Relaxed structures: Pnma Sb2Se3(100) on Cmc21 SrBi2Ta2O9(100)

2 cells of Sb2Se3(100) on 3 of SrBi2Ta2O9(100), with [010] along [01-1]; the film is strained by +0.7% and −2.1% in the plane and +1.0% along its normal. The learned potential PET-MAD placed the film on the substrate, for up to three pairs of terminations. DFT then relaxed up to 6 Å on each side of the interface, with the rest of the substrate held and the rest of the film rigid, and the same atoms of each slab alone.

The strained slab of Pnma Sb2Se3(100) alone (32 Sb and 48 Se atoms), relaxed in r2SCAN+rVV10:
80
Lattice="5.518 5.5331 0 -11.036 5.5331 0 0 0 38.4" pbc="T T F"
Se -3.968 5.414 7.527
Se -1.208 8.181 7.527
Se -7.518 6.208 8.315
Se -4.759 8.975 8.316
Sb -4.126 2.811 8.386
Sb -1.369 5.579 8.386
Se -1.27 2.724 9.526
Se 1.487 5.49 9.526
Sb -5.256 6.712 9.584
Sb -2.497 9.478 9.585
Sb 1.692 2.516 10.518
Sb 4.45 5.284 10.517
Se -4.797 3.481 10.771
Se -2.038 6.248 10.771
Se -9.662 5.609 11.612
Se -6.903 8.377 11.613
Sb -2.055 3.502 11.864
Sb 0.701 6.271 11.863
Se 0.649 3.567 12.693
Se 3.407 6.333 12.693
Se -4.896 6.365 13.595
Se -2.137 9.132 13.595
Sb -7.562 6.254 14.415
Sb -4.803 9.021 14.415
Se -4.175 2.867 14.588
Se -1.415 5.634 14.588
Se 0.714 0.731 15.513
Se 3.472 3.498 15.513
Sb -3.785 5.244 15.751
Sb -1.026 8.01 15.751
Sb 0.43 3.772 16.534
Sb 3.189 6.538 16.534
Se -6.803 5.492 16.782
Se -4.044 8.259 16.782
Se -1.928 3.363 17.713
Se 0.831 6.129 17.713
Sb -9.568 5.514 17.888
Sb -6.809 8.281 17.888
Se 1.555 2.636 18.686
Se 4.314 5.403 18.686
Se -3.962 5.396 19.647
Se -1.203 8.162 19.647
Sb -4.052 2.748 20.47
Sb -1.293 5.515 20.47
Se -7.446 6.133 20.637
Se -4.688 8.9 20.637
Se -1.288 2.734 21.577
Se 1.47 5.501 21.577
Sb -5.076 6.526 21.8
Sb -2.317 9.292 21.8
Sb 1.746 2.465 22.605
Sb 4.505 5.232 22.605
Se -4.805 3.502 22.844
Se -2.046 6.268 22.844
Se -9.687 5.636 23.776
Se -6.928 8.402 23.776
Sb -2.035 3.492 23.95
Sb 0.724 6.258 23.95
Se 0.629 3.596 24.76
Se 3.388 6.363 24.76
Se -4.896 6.365 25.708
Se -2.137 9.132 25.708
Sb -7.574 6.295 26.556
Sb -4.815 9.062 26.556
Se -4.143 2.846 26.777
Se -1.384 5.613 26.777
Se 0.712 0.73 27.643
Se 3.47 3.497 27.643
Sb -3.827 5.298 27.872
Sb -1.068 8.065 27.872
Sb 0.266 3.944 28.844
Sb 3.025 6.71 28.844
Se -6.777 5.478 28.878
Se -4.018 8.245 28.878
Sb -9.633 5.579 30.024
Sb -6.874 8.346 30.024
Se -2.008 3.453 30.097
Se 0.751 6.22 30.097
Se 1.559 2.643 30.903
Se 4.318 5.41 30.903
